Relaxed structures: CaNb on amorphous HfO2

The learned potential PET-MAD made the oxide and the electrode by melting and quenching. DFT then relaxed the atoms toward forces of 0.1 eV/Å.

A periodic stack of oxide and electrode (Ca20Hf42Nb20O84), relaxed in r2SCAN:
166
Lattice="10.5 0 0 0 10.5 0 0 0 25.5751" pbc="T T T"
Hf 5.688 0.043 0.338
Hf 4.087 5.596 0.277
O 8.965 2.867 0.408
O 1.431 2.108 0.939
O 7.143 9.072 0.917
Hf 7.089 6.936 1.097
O 0.378 7.695 1.208
O 9.237 0.501 1.508
O 0.707 4.648 1.547
O 3.43 4.201 1.732
O 5.628 5.695 1.711
O 3.27 6.872 1.69
O 2.124 9.973 1.698
O 4.876 9.604 1.971
O 6.398 1.256 2.082
Hf 0.138 9.575 2.081
O 8.795 6.441 2.306
Hf 8.494 2.19 2.49
Hf 1.828 3.188 2.698
Hf 0.311 6.22 2.682
Hf 3.31 8.681 2.785
O 6.73 7.642 3.028
Hf 6.961 9.657 3.013
O 10.3 2.768 3.116
Hf 4.215 5.401 3.245
O 9.067 8.901 3.247
O 1.353 7.823 3.531
O 3.108 1.786 3.57
Hf 5.104 1.777 3.625
O 5.463 3.748 3.572
O 2.188 5.027 3.838
O 8.141 0.773 3.914
O 7.992 3.528 3.947
O 0.47 10.419 3.973
O 4.283 7.315 4.11
Hf 8.327 7.191 4.251
O 5.501 10.416 4.32
O 9.85 5.721 4.48
O 2.856 9.666 4.631
Hf 9.872 3.44 5.093
O 7.474 9.033 5.082
Hf 1.797 1.004 5.207
Hf 9.29 10.188 5.205
Hf 6.581 4.04 5.358
O 4.431 5.013 5.422
O 6.901 6.167 5.433
Hf 1.52 8.374 5.502
O 5.907 2.094 5.565
O 9.934 8.206 5.746
O 10.287 1.575 5.77
Hf 2.398 4.144 5.793
Hf 4.989 7.025 5.975
Hf 6.301 0.047 6.2
O 2.839 2.313 6.385
O 8.327 3.813 6.458
O 0.584 4.427 6.495
O 2.942 7.396 6.553
O 1.394 10.014 6.73
O 8.149 0.285 6.892
O 5.509 8.743 6.907
Ca 9.439 5.858 7.216
Ca 3.479 9.518 7.906
Ca 8.287 2.265 8.199
Ca 3.814 2.596 8.397
Ca 2.886 6.204 8.558
Ca 0.094 9.751 8.823
Ca 6.75 8.319 8.96
Nb 0.586 4.12 9.449
Nb 8.765 4.844 10.363
Ca 5.464 0.865 10.568
Nb 0.712 6.592 10.696
Ca 5.531 5.307 10.774
Nb 2.065 1.078 11.234
Nb 10.097 2.24 11.179
Nb 2.354 3.887 11.228
Nb 8.976 7.502 11.467
Ca 3.588 8.418 11.511
Nb 8.555 0.085 11.595
Nb 7.546 2.984 11.911
Nb 0.64 9.266 12.076
Nb 6.743 8.811 12.381
Nb 10.211 4.782 12.557
Nb 4.273 2.758 12.912
Nb 3.402 0.524 13.437
Nb 6.53 0.881 13.505
Nb 1.427 2.897 13.528
Nb 0.337 0.556 13.762
Ca 2.862 5.844 13.835
Nb 10.186 7.231 13.77
Nb 8.935 2.385 13.938
Ca 7.282 5.679 14.051
Nb 8.544 9.474 14.113
Ca 5.327 8.918 15.308
Ca 1.578 8.822 15.82
Ca 6.226 2.499 16.23
Ca 2.694 1.992 16.297
Ca 0.054 4.92 16.534
Ca 9.629 1.139 16.819
Ca 8.371 8.244 17.579
Ca 4.191 5.693 17.656
O 6.072 1.542 18.425
O 8.837 10.47 18.74
O 0.409 4.974 19.033
O 6.578 8.866 18.957
Hf 4.681 2.763 19.195
O 8.198 6.678 19.304
Hf 1.577 3.366 19.495
O 3.379 4.472 19.529
O 5.272 6.549 19.525
Hf 6.968 0.191 19.593
Hf 0.076 10.478 19.81
O 3.128 1.867 20.048
O 0.186 1.974 20.115
Hf 9.67 5.849 20.337
O 1.991 9.877 20.258
O 5.823 3.971 20.431
Hf 6.763 7.548 20.479
O 10.3 8.387 20.46
O 7.681 1.493 21.022
O 9.053 4.056 21.033
Hf 4.443 5.511 21.024
O 5.364 0.342 21.089
Hf 1.713 8.092 21.283
Hf 3.423 0.337 21.406
O 2.655 6.328 21.401
O 7.487 9.378 21.42
Hf 7.266 3.349 21.602
O 1.393 3.536 21.667
O 10.101 0.233 21.796
O 8.353 6.919 21.914
O 0.271 6.195 22.03
O 3.451 8.897 22.049
O 5.419 7.027 22.119
Hf 10.267 2.334 22.164
Hf 9.321 8.796 22.429
O 3.85 4.297 22.588
Hf 6.878 0.493 22.808
Hf 1.828 5.084 22.945
O 0.897 8.654 22.945
O 5.875 2.369 22.985
O 7.406 4.639 23.123
O 2.965 1.19 23.161
O 8.426 2.186 23.274
O 10.207 4.019 23.521
Hf 9.123 5.844 23.618
Hf 4.436 8.055 23.682
O 8.425 10.052 23.752
Hf 4.09 2.788 23.929
O 5.558 9.796 23.943
O 0.438 1.676 24.188
O 2.994 6.586 24.223
O 9.471 7.722 24.199
O 2.431 3.871 24.631
O 0.61 5.831 24.665
Hf 7.266 3.507 24.768
O 2.843 9.103 24.805
Hf 1.054 7.853 24.88
Hf 9.241 0.835 25.061
O 7.058 1.292 25.084
O 5.317 3.938 25.142
O 5.467 7.071 25.161
Hf 2.13 0.485 25.282
Hf 0.515 3.628 25.401
O 8.018 5.429 25.379
O 0.296 9.897 25.436
O 4.062 1.254 25.518

A periodic stack of oxide and electrode (Ca20Hf42Nb20O84), relaxed in r2SCAN:
166
Lattice="10.5 0 0 0 10.5 0 0 0 25.2775" pbc="T T T"
O 0.243 0.453 0.033
O 8.966 7.921 0.118
Hf 5.124 3.058 0.2
O 6.391 8.679 0.2
O 4.546 0.969 0.419
O 6.977 2.187 0.448
Hf 6.533 0.164 0.488
O 0.625 5.605 0.869
Hf 2.122 7.108 0.909
O 3.391 8.774 1.083
O 3.681 2.997 1.627
O 8.283 0.129 1.666
O 6.596 6.542 1.67
O 2.045 0.694 1.764
O 9.52 3.008 1.809
Hf 5.116 7.979 1.787
Hf 10.47 1.164 1.909
O 5.842 4.04 1.895
O 3.704 6.265 1.94
Hf 9.414 8.432 2.034
O 0.986 8.04 2.272
O 5.553 9.948 2.252
Hf 3.955 1.105 2.53
Hf 7.42 2.878 2.468
O 9.177 6.47 2.53
Hf 10.27 4.761 2.64
O 1.803 4.391 2.978
Hf 3.925 4.492 2.999
O 5.935 1.648 3.071
O 7.815 8.456 3.211
O 10.292 10.075 3.152
O 8.156 4.445 3.58
Hf 7.275 6.362 3.625
O 0.506 1.987 3.842
O 5.421 7.791 3.813
Hf 7.097 10.331 3.787
Hf 1.52 9.1 4.027
O 8.176 1.581 4.104
O 3.461 2.486 4.071
O 3.254 10.335 4.136
O 5.562 5.107 4.286
O 0.096 4.87 4.709
O 0.238 7.6 4.677
Hf 1.633 3.394 4.899
O 2.758 7.846 5.106
Hf 9.856 0.965 5.207
O 5.709 10.392 5.23
O 3.07 4.919 5.269
O 8.161 6.713 5.418
O 8.501 9.88 5.39
Hf 4.592 8.535 5.516
O 0.686 9.964 5.668
Hf 3.81 1.208 5.767
Hf 1.357 6.295 5.894
Hf 5.051 4.835 6.191
Hf 9.053 4.893 6.165
Hf 9.492 8.147 6.165
O 2.028 1.944 6.337
O 4.969 2.745 6.306
O 9.508 2.692 6.255
Ca 7.125 2.132 6.364
O 5.222 6.964 6.553
O 6.981 4.5 6.883
O 3.836 10.004 6.968
O 0.831 7.679 7.274
Ca 1.666 9.671 7.718
Ca 0.593 2.819 8.1
Ca 6.724 6.955 8.27
Ca 10.466 6.465 8.985
Ca 4.997 10.392 8.978
Ca 7.448 3.882 9.38
Ca 8.681 0.091 9.976
Ca 3.478 4.229 10.573
Ca 3.162 7.641 10.974
Ca 1.906 0.565 11.058
Nb 6.831 7.907 11.669
Nb 10.234 8.44 11.977
Nb 9.339 6.178 12.134
Ca 5.522 1.829 12.244
Nb 6.51 5.36 12.332
Nb 8.677 3.216 12.454
Nb 0.735 3.433 12.453
Nb 7.53 9.917 13.237
Nb 10.068 0.394 13.325
Nb 4.827 9.225 13.384
Nb 1.21 6.125 13.525
Nb 4.628 6.678 13.68
Nb 1.99 8.787 13.924
Nb 2.008 0.896 14.088
Nb 7.218 7.436 14.367
Ca 3.401 3.768 14.533
Nb 9.228 5.112 14.546
Nb 7.716 2.171 14.616
Nb 9.911 8.204 14.56
Nb 0.022 2.754 14.82
Nb 6.595 4.703 14.782
Ca 4.878 0.738 16.105
Ca 8.064 10.155 16.48
Ca 3.82 7.649 16.668
Nb 8.648 2.994 16.906
Ca 0.783 0.241 17.087
Ca 8.864 6.855 17.458
Ca 5.539 4.196 17.574
Ca 1.251 4.268 17.702
O 9.122 1.086 17.95
O 6.625 10.13 18.253
O 3.857 10.496 18.43
O 1.426 2.117 18.537
Hf 3.314 1.778 18.967
O 5.294 2.441 19.023
O 4.241 7.801 19.016
Hf 7.286 1.518 19.117
O 7.498 6.295 19.271
Hf 8.414 4.403 19.381
O 0.501 10.291 19.384
O 2.047 5.417 19.547
O 10.136 7.042 19.492
Hf 5.299 9.526 19.534
O 4.934 5.035 19.558
Hf 10.263 1.798 19.716
O 10.349 3.981 19.86
Hf 3.627 6.35 20.273
Hf 0.15 8.763 20.472
O 8.602 0.933 20.645
O 7.256 3.28 20.597
O 5.992 0.56 20.736
Hf 5.2 3.495 20.84
Hf 0.438 5.674 20.822
O 3.462 2.276 20.944
O 1.761 7.532 20.977
Hf 7.438 6.967 21.121
O 5.936 8.405 21.227
O 8.856 8.436 21.384
O 8.773 5.357 21.52
O 0.694 1.944 21.639
O 3.677 4.605 21.759
O 6.15 5.457 22.008
Hf 7.284 1.06 22.284
O 3.933 7.156 22.251
O 1.218 4.648 22.374
O 0.59 9.414 22.432
Hf 2.355 2.944 22.553
O 6.045 2.717 22.715
Hf 7.598 4.176 22.891
O 8.673 2.493 22.978
O 0.115 6.872 22.982
Hf 2.086 7.92 23
O 7.448 7.625 23.276
Hf 5.396 8.61 23.286
Hf 10.408 1.377 23.441
Hf 9.391 8.561 23.44
O 8.795 10.492 23.405
Hf 4.403 5.443 23.461
O 3.511 9.31 23.619
O 6.194 10.455 23.637
O 2.138 1.226 23.69
O 3.659 3.654 24.137
O 0.48 3.162 24.233
Hf 0.281 5.125 24.211
O 2.456 6.246 24.274
O 8.713 5.207 24.35
O 6.176 4.716 24.487
O 5.149 6.989 24.554
O 1.297 8.568 24.843
Hf 7.221 6.597 25.065
Hf 2.364 10.36 25.14

A periodic stack of oxide and electrode (Ca20Hf42Nb20O84), relaxed in r2SCAN:
166
Lattice="10.5 0 0 0 10.5 0 0 0 24.949" pbc="T T T"
Hf 8.573 6.413 0.076
O 6.362 1.114 0.191
Hf 1.06 4.029 0.258
O 2.694 2.869 0.717
Hf 5.994 9.45 0.725
O 9.695 8.133 0.817
O 10.174 5.545 0.897
O 2.251 5.667 0.999
O 7.264 7.737 1.098
O 4.239 0.012 1.239
O 8.332 2.354 1.182
Hf 10.407 1.229 1.294
O 7.505 5.204 1.355
O 4.68 6.015 1.424
Hf 0.987 7.281 1.504
O 5.043 2.77 1.752
O 2.262 8.901 1.806
O 0.121 3.157 1.901
O 7.352 10.206 2.094
Hf 6.603 1.559 2.354
O 1.701 1.094 2.507
Hf 8.678 3.994 2.485
O 5.267 8.474 2.501
Hf 8.81 8.83 2.479
Hf 6.272 6.57 2.574
Hf 3.16 2.667 2.802
O 9.897 0.061 2.876
Hf 3.164 5.589 3.009
Hf 3.729 9.656 3.082
O 10.388 7.766 3.289
O 5.274 0.685 3.615
O 7.824 2.511 3.627
O 7.778 7.622 3.743
O 7.214 5.037 3.82
O 9.863 4.968 3.761
O 4.973 6.262 4.21
Hf 0.914 0.716 4.339
O 4.252 3.753 4.312
O 3.195 8.065 4.271
O 1.858 2.69 4.615
O 3.051 0.256 4.729
O 2.072 5.361 4.831
Hf 1.239 7.41 4.775
Hf 8.58 6.181 4.972
O 10.039 1.963 5.213
O 0.822 9.444 5.242
Hf 0.285 3.958 5.308
Hf 5.869 4.65 5.486
Hf 5.088 0.739 5.638
O 6.132 2.608 5.689
O 7.185 0.255 5.789
Hf 8.074 2.034 5.908
Hf 4.261 7.405 5.867
O 8.765 4.16 6.022
O 10.328 6.412 5.982
Hf 3.173 3.726 6.115
O 7.027 6.328 6.243
O 4.88 9.283 6.347
O 4.29 5.511 6.623
O 2.438 7.594 6.661
O 3.703 1.793 6.791
Ca 2.402 9.86 6.862
O 1.3 3.935 7.055
Ca 6.987 9.297 7.445
Nb 5.459 2.671 7.948
Ca 1.322 6.09 8.043
Ca 7.988 5.192 8.065
Nb 4.714 4.724 8.714
Ca 2.129 2.47 8.807
Ca 9.04 2.116 9.544
Ca 9.665 9.014 10.357
Ca 2.965 9.173 10.412
Ca 6.098 0.606 10.714
Nb 6.569 4.163 11.018
Nb 3.424 5.505 11.123
Nb 4.041 2.827 11.157
Ca 6.377 7.331 11.224
Nb 9.091 5.233 11.302
Nb 0.905 6.657 11.338
Nb 0.85 3.698 11.714
Nb 1.265 1.131 11.966
Nb 8.731 2.876 12.619
Nb 3.435 7.603 13.024
Nb 5.996 2.747 13.156
Nb 1.051 8.832 13.174
Nb 4.921 5.188 13.341
Nb 2.849 3.403 13.453
Nb 9.606 7.205 13.541
Ca 8.434 10.414 13.636
Nb 7.722 5.306 13.731
Nb 1.717 5.938 13.729
Ca 3.743 0.344 14.141
Nb 0.584 1.951 14.176
Nb 10.286 4.391 14.348
Ca 6.199 7.754 15.012
Ca 0.277 9.889 16.201
Ca 6.242 3.762 16.307
Ca 2.622 7.106 16.572
Ca 2.875 3.465 16.654
Ca 9.422 6.514 16.934
Ca 6.651 0.225 17.23
Ca 9.657 2.862 17.284
O 4.775 3.964 18.17
O 0.956 6.893 18.227
O 3.915 7.585 18.313
O 1.075 9.803 18.306
O 1.493 3.064 18.476
O 6.678 6.219 18.541
O 7.479 2.905 18.63
O 9.629 4.894 18.667
O 9.04 8.168 18.941
O 6.127 9.317 18.853
Hf 1.351 1.144 19.102
Hf 1.248 4.994 19.106
Hf 4.455 5.776 19.125
O 9.806 1.368 19.168
Hf 7.762 4.751 19.39
Hf 0.478 8.28 19.479
O 3.515 0.688 19.608
Hf 5.124 2.481 19.565
Hf 4.204 9.102 19.596
Hf 7.221 7.882 19.711
Hf 8.343 1.839 20.425
O 2.961 5.23 20.37
O 6.457 1.333 20.46
O 5.884 4.372 20.533
O 2.295 8.622 20.501
O 5.246 7.42 20.552
O 1.288 0.933 21.05
O 0.671 4.179 21.001
O 7.995 6.088 21.016
O 0.402 6.89 21.109
O 3.832 2.733 21.194
O 8.453 3.693 21.177
O 7.383 8.753 21.513
O 4.564 9.74 21.581
Hf 3.27 0.849 21.805
Hf 9.812 5.359 22.015
Hf 2.453 4.082 22.06
O 10.436 9.431 22.187
O 8.858 1.174 22.284
Hf 6.701 4.768 22.402
Hf 1.674 8.014 22.364
Hf 5.439 8.184 22.527
O 3.464 7.079 22.596
O 1.922 2.331 22.928
O 2.227 9.908 22.926
Hf 0.427 0.893 23.028
Hf 8.654 9.146 23.032
O 9.208 7.244 23.263
O 1.001 5.062 23.368
O 5.918 6.299 23.371
O 6.338 3.104 23.507
O 8.458 4.83 23.548
O 3.794 4.422 23.73
O 4.013 0.947 23.768
O 6.757 9.158 23.833
Hf 8.032 1.955 24.175
O 10.187 2.497 24.324
O 9.057 0.163 24.528
O 1.891 7.781 24.49
O 4.475 8.391 24.544
Hf 3.714 6.355 24.553
Hf 4.587 2.564 24.703
O 1.121 0.353 24.922
Hf 2.831 9.759 24.915

A periodic stack of oxide and electrode (Ca20Hf42Nb20O84), relaxed in r2SCAN:
166
Lattice="10.5 0 0 0 10.5 0 0 0 24.9834" pbc="T T T"
O 4.868 0.714 0.132
O 9.309 8.715 0.065
Hf 5.769 4.73 0.21
O 9.467 0.895 0.316
Hf 3.679 7.541 0.465
Hf 3.418 2.143 0.562
Hf 7.554 7.468 0.566
O 1.464 1.678 0.655
O 9.384 6.375 0.91
O 7.384 10.375 1.089
O 9.614 3.312 1.157
O 1.884 6.784 1.177
O 5.674 8.142 1.156
O 4.915 3.315 1.384
O 0.85 9.786 1.5
Hf 7.91 1.999 1.559
O 4.325 5.936 1.569
O 6.967 5.687 1.697
O 3.429 9.154 1.686
Hf 5.367 10.15 1.819
Hf 9.392 9.729 1.979
Hf 9.165 4.967 2.288
O 3.63 1.079 2.453
O 2.577 3.435 2.453
O 8.168 8.185 2.531
Hf 2.577 5.548 2.777
O 6.227 1.358 2.888
O 7.936 3.448 2.94
O 9.004 0.9 2.982
O 0.515 4.748 3.031
Hf 2.183 10.275 2.967
Hf 5.583 5.819 3.311
Hf 4.408 2.981 3.501
O 5.334 9.524 3.757
O 10.293 9.252 3.87
O 1.144 1.222 4.038
O 8.499 5.714 4.115
O 3.851 6.637 4.109
Hf 1.144 3.27 4.238
O 5.925 4.173 4.414
O 1.462 6.757 4.396
Hf 8.09 7.776 4.479
O 2.617 9.246 4.713
O 3.008 4.094 4.772
O 6.242 7.231 4.847
Hf 6.115 0.556 4.924
Hf 9.551 0.736 4.916
O 9.783 2.795 4.9
Hf 7.87 3.699 4.973
O 4.629 1.768 5.12
O 7.987 9.729 5.202
Hf 4.506 8.362 5.263
Hf 0.83 8.416 5.42
O 7.65 1.76 5.512
Hf 2.597 5.812 5.86
O 0.865 4.543 5.963
O 9.385 7.523 6.049
O 5.371 9.77 6.431
O 0.078 10.176 6.424
O 8.303 4.626 6.706
O 3.967 7.077 6.722
Hf 9.989 5.669 6.788
O 1.217 7.03 6.92
Ca 8.654 9.24 7.619
Ca 1.056 0.55 8.35
Ca 5.193 0.175 8.552
Ca 5.044 7.058 8.713
Ca 7.767 3.912 8.784
Ca 3.886 3.602 9.062
Ca 1.317 7.072 9.131
Nb 8.591 1.182 10.326
Ca 0.448 3.906 10.388
Nb 10.078 9.37 10.77
Nb 8.548 6.682 10.945
Nb 2.89 8.963 10.976
Nb 7.299 9.691 11.051
Nb 6.485 2.128 11.307
Nb 6.04 5.065 11.33
Nb 3.33 6.265 11.6
Nb 4.572 0.049 11.811
Nb 5.582 7.761 11.854
Nb 4.113 3.312 12.148
Nb 0.718 7.669 12.162
Nb 8.428 4.388 12.292
Ca 1.568 0.885 12.727
Nb 8.829 8.272 13.13
Ca 8.654 1.135 13.491
Ca 1.046 4.941 13.634
Nb 6.563 3.706 13.945
Nb 7.056 6.503 13.866
Nb 6.453 9.313 14.003
Nb 4.642 5.564 14.058
Nb 5.376 1.183 14.187
Ca 3.332 8.48 14.212
Nb 3.627 2.976 14.484
Ca 0.045 8.661 15.896
Ca 0.009 2.302 16.128
Ca 8.951 5.345 16.328
Ca 3.073 0.837 16.805
Ca 2.436 5.031 16.878
Ca 6.961 0.471 17.126
Ca 5.872 4.082 17.185
Ca 5.681 7.68 17.177
O 9.04 1.547 17.668
O 0.272 8.987 18.185
O 8.083 4.357 18.408
O 3.985 4.086 18.454
Hf 0.006 0.335 18.748
O 6.215 2.303 18.752
O 6.353 9.401 18.814
O 3.936 0.716 18.907
O 5.991 5.954 18.876
O 4 7.883 18.916
O 2.018 5.74 19.1
Hf 8.187 2.513 19.244
Hf 0.336 7.176 19.197
O 8.764 7.583 19.423
Hf 4.075 5.907 19.618
O 8.704 0.205 19.691
Hf 1.072 3.941 19.748
Hf 4.434 2.589 19.792
Hf 4.54 9.548 19.78
Hf 7.806 5.81 19.894
O 10.057 2.681 20.155
O 10.004 5.461 20.152
O 2.398 2.515 20.26
Hf 7.63 9.044 20.415
O 0.714 0.3 20.66
O 1.277 7.809 20.743
O 4.274 4.329 20.985
O 7.711 2.007 21.187
O 6.938 7.18 21.177
O 3.183 9.753 21.377
O 4.03 6.802 21.543
O 5.783 9.435 21.456
O 4.452 1.5 21.623
O 7.88 4.647 21.551
Hf 2.321 1.088 21.691
Hf 9.548 1.066 21.698
O 1.414 4.522 21.736
O 8.547 9.78 22.027
Hf 9.921 4.999 22.262
Hf 2.462 8.02 22.259
Hf 3.355 4.806 22.824
Hf 5.817 7.315 22.838
O 0.763 1.598 22.935
Hf 7.155 3.028 22.898
O 9.828 6.824 22.853
Hf 4.893 0.078 23.118
O 9.274 3.058 23.101
O 5.321 3.8 23.347
O 6.76 1.035 23.376
O 2.226 6.452 23.523
O 2.911 0.623 23.64
O 4.214 8.593 23.609
O 1.324 8.742 23.817
O 6.86 8.675 23.877
Hf 8.206 10.226 24.012
O 4.572 6.051 24.05
O 7.026 6.142 24.089
O 2.662 3.521 24.202
O 0.276 4.92 24.194
Hf 0.813 0.057 24.49
Hf 0.297 3.015 24.587
Hf 0.365 6.95 24.585
O 7.243 3.246 24.979

A periodic stack of oxide and electrode (Ca20Hf42Nb20O84), relaxed in r2SCAN:
166
Lattice="10.5 0 0 0 10.5 0 0 0 25.212" pbc="T T T"
O 3.63 3.592 -0.002
O 2.895 0.914 0.079
Hf 5.724 3.806 0.059
Hf 1.77 4.355 0.079
Hf 4.17 9.872 0.119
Hf 0.883 0.975 0.213
O 10.218 3.916 0.503
O 7.402 4.963 0.523
Hf 7.386 0.826 0.616
O 9.404 1.324 0.653
Hf 10.049 8.155 0.762
O 5.606 2.061 1.064
O 8.454 9.395 1.328
O 0.794 9.791 1.257
O 5.85 10.099 1.517
O 6.665 7.187 1.66
O 1.093 7.377 1.775
O 1.091 2.181 1.928
O 1.7 4.955 1.921
O 5.414 4.535 2.01
O 3.515 9.124 1.961
Hf 9.628 2.75 2.12
O 9.248 7.041 2.435
O 7.76 2.014 2.501
Hf 7.197 5.36 2.583
O 9.114 4.554 2.883
O 3.626 1.216 2.967
Hf 5.102 2.776 2.998
Hf 7.811 8.375 2.995
Hf 1.798 8.917 2.967
Hf 0.38 5.825 3.095
Hf 4.825 10.085 3.334
Hf 1.966 2.083 3.751
O 1.109 0.083 3.912
O 3.559 3.444 4.06
O 5.855 1.307 4.202
O 9.773 2.151 4.173
O 6.64 3.955 4.195
O 7.21 6.603 4.175
O 6.418 9.222 4.224
O 1.153 4.119 4.335
O 1.041 7.404 4.281
O 3.402 9.078 4.51
Hf 7.681 2.149 4.585
O 9.082 8.913 4.599
Hf 10.293 0.445 5.534
O 9.769 5.626 5.501
O 1.46 1.871 5.726
Hf 3.038 4.516 5.696
Hf 7.727 5.392 5.732
O 8.116 0.593 5.844
O 3.95 6.225 5.798
Hf 10.3 7.652 5.933
Hf 10.459 3.532 5.955
O 8.294 3.44 6.099
Hf 7.296 9.162 6.142
Hf 3.508 8.057 6.252
O 8.22 7.418 6.628
O 5.384 8.782 6.708
O 4.068 3.475 6.926
O 1.597 7.542 6.936
O 10.332 9.504 6.852
O 1.488 4.32 7.001
Ca 2.524 2.083 7.843
Ca 8.277 1.967 8.012
Ca 5.153 4.503 8.533
Ca 1.097 9.126 8.703
Ca 7.84 6.811 8.774
Ca 1.171 5.456 8.881
Ca 5.07 9.573 8.871
Nb 0.44 2.033 10.41
Nb 9.106 4.248 10.675
Ca 8.213 9.775 10.704
Nb 2.772 0.478 11.132
Nb 2.94 2.948 11.31
Ca 6.048 2.207 11.448
Nb 9.95 6.897 11.383
Ca 3.03 7.225 11.512
Nb 0.534 9.496 11.872
Nb 0.838 4.344 12.036
Ca 6.532 5.935 12.069
Nb 9.165 2.122 12.383
Nb 1.368 1.525 13.122
Nb 8.915 4.842 13.597
Nb 9.168 7.663 13.719
Nb 0.648 6.252 13.843
Ca 6.332 9.292 13.789
Nb 9.674 10.471 13.853
Ca 3.015 4.383 14.478
Ca 4.237 1.377 14.702
Ca 1.982 8.904 14.776
Nb 10.419 3.175 14.91
Nb 8.154 1.681 15.131
Ca 6.224 4.57 15.939
Nb 0.795 0.94 16.019
Ca 8.852 9.331 16.903
Ca 9.126 5.741 16.957
Nb 6.605 1.383 17.189
Ca 4.691 9.444 17.42
Nb 1.619 2.727 17.623
Nb 9.437 2.408 17.659
Nb 4.434 2.445 17.785
O 6.854 5.577 17.847
Ca 2.531 6.055 17.783
O 6.904 9.798 18.203
O 0.347 6.187 18.354
O 8.589 7.511 18.502
O 8.886 4.11 18.839
O 4.697 7.506 18.811
Hf 1.403 0.024 18.989
O 7.659 1.802 19.027
Hf 6.697 7.171 19.129
O 2.744 1.745 19.219
Hf 6.858 3.835 19.195
O 9.835 9.74 19.167
O 3.505 9.889 19.274
O 1.676 8.332 19.428
Hf 0.245 4.494 19.451
Hf 10.281 7.706 19.635
O 4.988 2.873 19.854
Hf 8.005 10.47 19.863
O 2.314 5.6 20.079
Hf 3.066 3.619 20.202
O 6.413 5.626 20.331
Hf 3.535 8.08 20.345
Hf 4.408 0.851 20.416
O 7.114 8.717 20.713
O 10.238 6.105 21.016
O 1.292 0.156 21.132
O 1.087 3.614 21.246
O 6.359 0.656 21.294
O 7.022 3.474 21.343
O 8.966 0.98 21.465
O 10.108 8.511 21.596
O 4.321 9.516 21.561
O 3.293 1.941 21.724
O 4.931 7.077 21.909
Hf 0.281 1.803 22.021
O 3.628 4.683 22.035
O 2.292 7.482 22.022
Hf 5.756 4.966 22.142
Hf 1.61 5.466 22.102
Hf 6.189 9.423 22.549
Hf 7.502 1.99 22.607
Hf 1.205 9.234 22.649
Hf 9.307 7.084 22.833
O 9.327 2.937 22.937
O 7.592 5.552 23.099
O 5.444 3.113 23.307
O 7.606 8.118 23.307
O 10.483 5.37 23.396
O 0.45 0.379 23.551
Hf 3.795 7.168 23.56
O 4.794 0.436 23.715
Hf 3.632 2.12 23.693
O 7.297 0.242 23.87
O 1.535 2.692 23.921
O 0.098 8.212 24.009
O 2.37 5.841 24.103
O 2.796 8.871 24.136
O 5.264 5.729 24.24
Hf 8.913 4.39 24.308
O 5.327 8.357 24.404
O 7.522 2.747 24.662
Hf 6.877 6.922 24.846
O 8.943 6.695 24.956
